Relaxed structures from a DFT study of the gas-phase silylation Ir(acac)(CO)2 + SiHCl3 → Ir(SiCl3)(CO)2 + Hacac; Hacac: acetylacetone (enol), acac: acetylacetonate

They can include metastable forms and fragments. Learned potentials proposed many of the starting structures.

A free molecule (2 C, 3 Cl, 1 Ir, 2 O and 1 Si atoms, singlet), relaxed in ωB97X-D3(BJ):
9
pbc="F F F"
Ir 0.22 -0.393 -0.308
C -0.062 0.544 -1.862
O -0.252 1.154 -2.813
C 1.047 -1.942 -1.15
O 1.532 -2.857 -1.617
Cl 0.397 2.444 2.316
Si -0.601 0.959 1.356
Cl 0.24 -0.961 2.069
Cl -2.521 1.051 2.009

An intermediate (7 C, 3 Cl, 8 H, 1 Ir, 4 O and 1 Si atoms, singlet), relaxed in ωB97X-D3(BJ):
24
pbc="F F F"
Ir 0.655 1.034 -0.833
C -1.618 -2.682 -1.598
H -0.9 -3.16 -2.281
H -2.413 -2.238 -2.217
H -2.058 -3.435 -0.932
C -0.923 -1.574 -0.842
O -0.261 -0.773 -1.566
C -1.058 -1.514 0.562
H -1.676 -2.281 1.03
C -0.43 -0.605 1.42
C -0.617 -0.726 2.91
H 0.369 -0.83 3.388
H -1.063 0.208 3.285
H -1.252 -1.577 3.186
O 0.337 0.363 1.083
C 0.809 1.786 -2.536
O 0.86 2.234 -3.58
C 2.501 0.196 -0.768
O 3.542 -0.239 -0.715
Cl 3.11 2.827 1.161
Si 1.317 3.014 0.161
H -0.796 1.713 -0.772
Cl 1.583 4.599 -1.121
Cl -0.017 3.659 1.575
